Relaxed structures: P-4m2 InGaAs2(100) [zincblende (110)] on P-3m1 BaMg2Sb2(0001)

4 cells of InGaAs2(100) on 5 of BaMg2Sb2(0001), with [010] along [1-100]; the film is strained by +0.7% and +0.2% in the plane and −0.2% along its normal. The learned potential PET-MAD placed the film on the substrate, for up to three pairs of terminations. DFT then relaxed up to 6 Å on each side of the interface, with the rest of the substrate held and the rest of the film rigid, and the same atoms of each slab alone.

The interface (48 As, 15 Ba, 24 Ga, 24 In, 30 Mg and 30 Sb atoms), relaxed in r2SCAN+rVV10:
171
Lattice="0 8.2721 0 -11.9397 -4.136 0 0 0 60.48" pbc="T T F"
Mg -9.556 -2.755 6.526
Mg -7.168 1.381 6.526
Mg -2.392 1.381 6.526
Mg -4.78 5.517 6.526
Mg -0.004 5.517 6.526
Sb -7.166 -1.378 7.06
Sb -9.554 2.758 7.06
Sb -4.778 2.758 7.06
Sb -0.002 2.758 7.06
Sb -2.39 6.894 7.06
Ba -11.938 -4.133 9.364
Ba -9.55 0.003 9.364
Ba -4.774 0.003 9.364
Ba -7.162 4.139 9.364
Ba -2.387 4.139 9.364
Sb -9.552 -2.757 11.547
Sb -7.164 1.379 11.547
Sb -2.388 1.379 11.547
Sb -4.776 5.515 11.547
Sb 0 5.515 11.547
Mg -7.164 -1.379 12.424
Mg -9.552 2.757 12.424
Mg -4.776 2.757 12.424
Mg 0 2.757 12.424
Mg -2.388 6.893 12.424
Mg -9.552 -2.757 14.442
Mg -7.164 1.379 14.442
Mg -2.388 1.379 14.442
Mg -4.776 5.515 14.442
Mg 0 5.515 14.442
Sb -7.164 -1.379 15.32
Sb -9.552 2.757 15.32
Sb -4.776 2.757 15.32
Sb 0 2.757 15.32
Sb -2.388 6.893 15.32
Ba -9.552 0 17.508
Ba -4.776 0 17.508
Ba 0 0 17.508
Ba -7.164 4.136 17.508
Ba -2.388 4.136 17.508
Sb -9.552 -2.757 19.696
Sb -7.164 1.379 19.696
Sb -2.388 1.379 19.696
Sb -4.776 5.515 19.696
Sb 0 5.515 19.696
Mg -7.164 -1.379 20.573
Mg -9.552 2.757 20.573
Mg -4.776 2.757 20.573
Mg 0 2.757 20.573
Mg -2.388 6.893 20.573
Mg -9.552 -2.757 22.591
Mg -7.164 1.379 22.591
Mg -2.388 1.379 22.591
Mg -4.776 5.515 22.591
Mg 0 5.515 22.591
Sb -7.164 -1.379 23.469
Sb -9.552 2.757 23.469
Sb -4.776 2.757 23.469
Sb 0 2.757 23.469
Sb -2.388 6.893 23.469
Ba -4.79 -0.031 25.635
Ba -11.917 4.072 25.589
Ba -2.41 4.169 25.646
Ba -9.537 0.028 25.66
Ba -7.152 4.144 25.696
Sb -2.337 1.338 27.478
Sb -9.663 -2.777 27.664
Sb -6.881 1.448 27.962
Sb -11.855 1.412 28.106
Sb -4.947 5.496 28.253
Mg -0.066 2.701 28.435
Mg -7.501 -1.266 28.569
Mg -2.531 7.044 28.665
Mg -9.34 2.882 28.789
Mg -4.264 2.774 28.871
As -2.212 3.213 30.902
In -6.645 1.173 30.998
In -0.467 5.229 30.96
In -6.317 5.277 30.956
As -8.033 -0.993 31.095
As -8.097 3.31 31.073
As -2.08 7.257 31.176
In -0.744 1.137 31.414
As -4.786 1.154 32.944
As -10.712 1.099 32.986
As -4.751 5.214 33.049
As -10.732 -2.993 33.096
Ga -9.327 -0.953 33.137
Ga -9.359 3.203 33.116
Ga -3.34 3.177 33.108
Ga -3.471 -0.948 33.153
In -6.364 1.128 35.066
In -6.398 5.233 35.102
In -0.396 5.261 35.073
As -7.973 -0.946 35.177
In -0.449 1.114 35.151
As -8.01 3.171 35.167
As -2.016 3.198 35.17
As -2.044 7.314 35.161
As -10.762 -3.015 37.191
Ga -9.391 -0.948 37.192
Ga -3.421 -0.948 37.192
As -10.762 1.121 37.191
As -4.793 1.121 37.191
Ga -9.391 3.188 37.192
Ga -3.421 3.188 37.192
As -4.793 5.257 37.191
As -8.013 -0.967 39.251
In -6.408 1.098 39.251
In -0.438 1.098 39.251
As -8.013 3.169 39.251
As -2.043 3.169 39.251
In -6.408 5.234 39.251
In -0.438 5.234 39.251
As -2.043 7.305 39.251
As -10.762 -3.015 41.311
Ga -9.391 -0.948 41.311
Ga -3.421 -0.948 41.311
As -10.762 1.121 41.311
As -4.793 1.121 41.311
Ga -9.391 3.188 41.311
Ga -3.421 3.188 41.311
As -4.793 5.257 41.311
As -8.013 -0.967 43.37
In -6.408 1.098 43.371
In -0.438 1.098 43.371
As -8.013 3.169 43.37
As -2.043 3.169 43.37
In -6.408 5.234 43.371
In -0.438 5.234 43.371
As -2.043 7.305 43.37
As -10.762 -3.015 45.43
Ga -9.391 -0.948 45.43
Ga -3.421 -0.948 45.43
As -10.762 1.121 45.43
As -4.793 1.121 45.43
Ga -9.391 3.188 45.43
Ga -3.421 3.188 45.43
As -4.793 5.257 45.43
As -8.013 -0.967 47.49
In -6.408 1.098 47.49
In -0.438 1.098 47.49
As -8.013 3.169 47.49
As -2.043 3.169 47.49
In -6.408 5.234 47.49
In -0.438 5.234 47.49
As -2.043 7.305 47.49
Ga -9.411 -0.962 49.518
Ga -3.441 -0.962 49.518
Ga -9.411 3.174 49.518
Ga -3.441 3.174 49.518
As -10.795 -3.03 49.583
As -10.795 1.106 49.583
As -4.825 1.106 49.583
As -4.825 5.242 49.583
As -7.995 -0.965 51.554
As -7.995 3.171 51.554
As -2.025 3.171 51.554
As -2.025 7.307 51.554
In -6.379 1.103 51.746
In -0.409 1.103 51.746
In -6.379 5.239 51.746
In -0.409 5.239 51.746
Ga -9.785 -0.967 53.203
Ga -3.815 -0.967 53.203
Ga -9.785 3.169 53.203
Ga -3.815 3.169 53.203
As -10.884 -3.037 53.968
As -10.884 1.099 53.968
As -4.914 1.099 53.968
As -4.914 5.235 53.968

The strained slab of P-4m2 InGaAs2(100) [zincblende (110)] alone (48 As, 24 Ga and 24 In atoms), relaxed in r2SCAN+rVV10:
96
Lattice="0 8.2721 0 -11.9397 -4.136 0 0 0 38.4" pbc="T T F"
As -8.228 -0.964 7.629
As -8.23 3.171 7.63
As -2.259 3.171 7.628
As -2.259 7.307 7.629
In -6.824 1.105 8.268
In -0.853 1.104 8.266
In -6.824 5.24 8.269
In -0.854 5.24 8.267
Ga -9.375 -0.961 9.816
Ga -3.404 -0.962 9.817
Ga -9.375 3.174 9.818
Ga -3.405 3.174 9.817
As -10.754 -3.029 9.863
As -10.755 1.107 9.864
As -4.784 1.106 9.864
As -4.783 5.242 9.865
As -8.032 -0.96 11.929
As -8.032 3.176 11.929
As -2.062 3.177 11.929
As -2.063 7.313 11.929
In -6.411 1.108 11.952
In -0.441 1.108 11.952
In -6.411 5.244 11.952
In -0.442 5.245 11.953
As -10.758 -3.025 13.995
Ga -9.387 -0.958 13.995
Ga -3.417 -0.958 13.995
As -10.758 1.111 13.995
As -4.788 1.111 13.995
Ga -9.387 3.178 13.995
Ga -3.417 3.178 13.995
As -4.788 5.247 13.995
As -8.008 -0.976 16.055
In -6.404 1.089 16.055
In -0.434 1.089 16.055
As -8.008 3.16 16.055
As -2.038 3.16 16.055
In -6.404 5.225 16.055
In -0.434 5.225 16.055
As -2.038 7.296 16.055
As -10.758 -3.025 18.114
Ga -9.387 -0.958 18.115
Ga -3.417 -0.958 18.115
As -10.758 1.111 18.114
As -4.788 1.111 18.114
Ga -9.387 3.178 18.115
Ga -3.417 3.178 18.115
As -4.788 5.247 18.114
As -8.008 -0.976 20.174
In -6.404 1.089 20.174
In -0.434 1.089 20.174
As -8.008 3.16 20.174
As -2.038 3.16 20.174
In -6.404 5.225 20.174
In -0.434 5.225 20.174
As -2.038 7.296 20.174
As -10.758 -3.025 22.234
Ga -9.387 -0.958 22.234
Ga -3.417 -0.958 22.234
As -10.758 1.111 22.234
As -4.788 1.111 22.234
Ga -9.387 3.178 22.234
Ga -3.417 3.178 22.234
As -4.788 5.247 22.234
As -8.008 -0.976 24.294
In -6.404 1.089 24.294
In -0.434 1.089 24.294
As -8.008 3.16 24.294
As -2.038 3.16 24.294
In -6.404 5.225 24.294
In -0.434 5.225 24.294
As -2.038 7.296 24.294
Ga -9.406 -0.972 26.322
Ga -3.437 -0.972 26.322
Ga -9.406 3.164 26.322
Ga -3.437 3.164 26.322
As -10.791 -3.04 26.387
As -10.791 1.096 26.387
As -4.821 1.096 26.387
As -4.821 5.233 26.387
As -7.991 -0.975 28.358
As -7.991 3.161 28.358
As -2.021 3.161 28.358
As -2.021 7.297 28.358
In -6.375 1.093 28.55
In -0.405 1.093 28.55
In -6.375 5.229 28.55
In -0.405 5.229 28.55
Ga -9.781 -0.977 30.006
Ga -3.811 -0.977 30.006
Ga -9.781 3.159 30.006
Ga -3.811 3.159 30.006
As -10.88 -3.047 30.772
As -10.88 1.089 30.772
As -4.91 1.089 30.772
As -4.91 5.226 30.772

The interface (48 As, 15 Ba, 24 Ga, 24 In, 30 Mg and 30 Sb atoms), relaxed in r2SCAN+rVV10:
171
Lattice="0 8.2721 0 -11.9397 -4.136 0 0 0 60.48" pbc="T T F"
Mg -9.556 -2.755 6.535
Mg -7.168 1.381 6.535
Mg -2.392 1.381 6.535
Mg -4.78 5.517 6.535
Mg -0.004 5.517 6.535
Sb -7.166 -1.378 7.068
Sb -9.554 2.758 7.068
Sb -4.778 2.758 7.068
Sb -0.002 2.758 7.068
Sb -2.39 6.894 7.068
Ba -11.938 -4.133 9.373
Ba -9.55 0.003 9.373
Ba -4.774 0.003 9.373
Ba -7.162 4.139 9.373
Ba -2.387 4.139 9.373
Sb -9.552 -2.757 11.555
Sb -7.164 1.379 11.555
Sb -2.388 1.379 11.555
Sb -4.776 5.515 11.555
Sb 0 5.515 11.555
Mg -7.164 -1.379 12.433
Mg -9.552 2.757 12.433
Mg -4.776 2.757 12.433
Mg 0 2.757 12.433
Mg -2.388 6.893 12.433
Mg -9.552 -2.757 14.451
Mg -7.164 1.379 14.451
Mg -2.388 1.379 14.451
Mg -4.776 5.515 14.451
Mg 0 5.515 14.451
Sb -7.164 -1.379 15.329
Sb -9.552 2.757 15.329
Sb -4.776 2.757 15.329
Sb 0 2.757 15.329
Sb -2.388 6.893 15.329
Ba -9.552 0 17.516
Ba -4.776 0 17.516
Ba 0 0 17.516
Ba -7.164 4.136 17.516
Ba -2.388 4.136 17.516
Sb -9.552 -2.757 19.704
Sb -7.164 1.379 19.704
Sb -2.388 1.379 19.704
Sb -4.776 5.515 19.704
Sb 0 5.515 19.704
Mg -7.164 -1.379 20.582
Mg -9.552 2.757 20.582
Mg -4.776 2.757 20.582
Mg 0 2.757 20.582
Mg -2.388 6.893 20.582
Mg -9.552 -2.757 22.6
Mg -7.164 1.379 22.6
Mg -2.388 1.379 22.6
Mg -4.776 5.515 22.6
Mg 0 5.515 22.6
Sb -7.164 -1.379 23.478
Sb -9.552 2.757 23.478
Sb -4.776 2.757 23.478
Sb 0 2.757 23.478
Sb -2.388 6.893 23.478
Ba -9.559 -0.053 25.587
Ba -4.744 -0.038 25.67
Ba -0.039 0.05 25.658
Ba -2.418 4.138 25.677
Ba -7.147 4.163 25.671
Sb -7.202 1.35 27.54
Sb -11.86 1.384 27.567
Sb -2.494 1.365 27.869
Sb -4.582 5.541 28.278
Sb -9.624 -2.782 28.482
Mg -9.507 2.636 28.451
Mg -0.24 2.901 28.529
Mg -4.913 2.677 28.584
Mg -7.162 -1.221 28.716
Mg -2.029 6.987 28.788
As -6.3 3.251 30.902
As -0.33 7.391 30.908
Ga -10.766 -2.956 31.038
As -6.263 -0.834 31.106
As -0.279 3.21 31.079
Ga -4.944 5.34 31.076
Ga -11.155 1.182 31.552
Ga -5.145 1.241 31.631
As -9.402 -3.012 33.123
In -7.75 3.238 33.123
As -3.437 5.344 33.096
In -1.772 7.368 33.105
In -7.849 -0.917 33.161
As -9.395 1.197 33.235
In -1.863 3.271 33.153
As -3.389 1.161 33.276
Ga -10.77 -2.975 35.208
As -6.202 -0.907 35.217
As -6.171 3.249 35.216
As -0.217 3.234 35.209
Ga -4.786 5.32 35.192
As -0.222 7.38 35.223
Ga -10.806 1.176 35.269
Ga -4.837 1.161 35.278
As -9.398 -2.962 37.287
In -7.793 -0.891 37.287
As -9.398 1.174 37.287
As -3.428 1.174 37.287
In -7.793 3.245 37.287
In -1.823 3.245 37.287
As -3.428 5.31 37.287
In -1.823 7.381 37.287
Ga -10.777 -2.981 39.347
As -6.178 -0.913 39.346
Ga -10.777 1.155 39.347
Ga -4.807 1.155 39.347
As -6.178 3.223 39.346
As -0.208 3.223 39.346
Ga -4.807 5.292 39.347
As -0.208 7.359 39.346
As -9.398 -2.962 41.406
In -7.793 -0.891 41.407
As -9.398 1.174 41.406
As -3.428 1.174 41.406
In -7.793 3.245 41.407
In -1.823 3.245 41.407
As -3.428 5.31 41.406
In -1.823 7.381 41.407
Ga -10.777 -2.981 43.466
As -6.178 -0.913 43.466
Ga -10.777 1.155 43.466
Ga -4.807 1.155 43.466
As -6.178 3.223 43.466
As -0.208 3.223 43.466
Ga -4.807 5.292 43.466
As -0.208 7.359 43.466
As -9.398 -2.962 45.526
In -7.793 -0.891 45.526
As -9.398 1.174 45.526
As -3.428 1.174 45.526
In -7.793 3.245 45.526
In -1.823 3.245 45.526
As -3.428 5.31 45.526
In -1.823 7.381 45.526
Ga -10.777 -2.981 47.586
As -6.178 -0.913 47.585
Ga -10.777 1.155 47.586
Ga -4.807 1.155 47.586
As -6.178 3.223 47.585
As -0.208 3.223 47.585
Ga -4.807 5.292 47.586
As -0.208 7.359 47.585
In -7.797 -0.91 49.629
In -7.797 3.226 49.629
In -1.827 3.226 49.629
In -1.827 7.362 49.629
As -9.42 -2.979 49.651
As -9.42 1.157 49.651
As -3.451 1.157 49.651
As -3.451 5.293 49.651
As -6.172 -0.908 51.72
As -6.172 3.228 51.72
As -0.203 3.228 51.72
As -0.203 7.364 51.72
Ga -10.762 -2.975 51.765
Ga -10.762 1.161 51.765
Ga -4.792 1.161 51.765
Ga -4.792 5.297 51.765
In -8.211 -0.906 53.317
In -8.211 3.23 53.317
In -2.241 3.23 53.317
In -2.241 7.366 53.317
As -9.615 -2.973 53.952
As -9.615 1.163 53.952
As -3.646 1.163 53.952
As -3.646 5.299 53.952

The strained slab of P-4m2 InGaAs2(100) [zincblende (110)] alone (48 As, 24 Ga and 24 In atoms), relaxed in r2SCAN+rVV10:
96
Lattice="0 8.2721 0 -11.9397 -4.136 0 0 0 38.4" pbc="T T F"
As -6.319 -0.898 7.629
As -6.319 3.238 7.629
As -0.35 3.238 7.628
As -0.349 7.374 7.629
Ga -11.2 -2.966 8.41
Ga -11.201 1.169 8.41
Ga -5.23 1.169 8.41
Ga -5.23 5.306 8.41
In -7.784 -0.897 9.849
In -7.784 3.239 9.85
In -1.814 3.239 9.85
In -1.814 7.375 9.85
As -9.393 -2.965 10.044
As -9.393 1.171 10.044
As -3.423 1.171 10.045
As -3.423 5.307 10.045
As -6.227 -0.897 12.006
As -6.226 3.239 12.006
As -0.257 3.239 12.006
As -0.257 7.375 12.007
Ga -10.813 -2.966 12.082
Ga -10.813 1.17 12.082
Ga -4.843 1.17 12.082
Ga -4.843 5.306 12.082
As -9.417 -2.962 14.107
In -7.812 -0.891 14.107
As -9.417 1.174 14.107
As -3.447 1.174 14.107
In -7.812 3.245 14.107
In -1.842 3.245 14.107
As -3.447 5.31 14.107
In -1.842 7.381 14.107
Ga -10.795 -2.981 16.166
As -6.197 -0.913 16.166
Ga -10.795 1.155 16.166
Ga -4.826 1.155 16.166
As -6.197 3.223 16.166
As -0.227 3.223 16.166
Ga -4.826 5.291 16.166
As -0.227 7.359 16.166
As -9.417 -2.962 18.226
In -7.812 -0.891 18.226
As -9.417 1.174 18.226
As -3.447 1.174 18.226
In -7.812 3.245 18.226
In -1.842 3.245 18.226
As -3.447 5.31 18.226
In -1.842 7.381 18.226
Ga -10.795 -2.981 20.286
As -6.197 -0.913 20.286
Ga -10.795 1.155 20.286
Ga -4.826 1.155 20.286
As -6.197 3.223 20.286
As -0.227 3.223 20.286
Ga -4.826 5.291 20.286
As -0.227 7.359 20.286
As -9.417 -2.962 22.345
In -7.812 -0.891 22.346
As -9.417 1.174 22.345
As -3.447 1.174 22.345
In -7.812 3.245 22.346
In -1.842 3.245 22.346
As -3.447 5.31 22.345
In -1.842 7.381 22.346
Ga -10.795 -2.981 24.405
As -6.197 -0.913 24.405
Ga -10.795 1.155 24.405
Ga -4.826 1.155 24.405
As -6.197 3.223 24.405
As -0.227 3.223 24.405
Ga -4.826 5.291 24.405
As -0.227 7.359 24.405
In -7.816 -0.91 26.449
In -7.816 3.226 26.449
In -1.846 3.226 26.449
In -1.846 7.362 26.449
As -9.439 -2.979 26.471
As -9.439 1.157 26.471
As -3.47 1.157 26.471
As -3.47 5.293 26.471
As -6.191 -0.908 28.54
As -6.191 3.228 28.54
As -0.221 3.228 28.54
As -0.221 7.364 28.54
Ga -10.781 -2.975 28.585
Ga -10.781 1.16 28.585
Ga -4.811 1.16 28.585
Ga -4.811 5.297 28.585
In -8.23 -0.906 30.136
In -8.23 3.23 30.136
In -2.26 3.23 30.136
In -2.26 7.366 30.136
As -9.634 -2.973 30.771
As -9.634 1.163 30.771
As -3.664 1.163 30.771
As -3.664 5.299 30.771
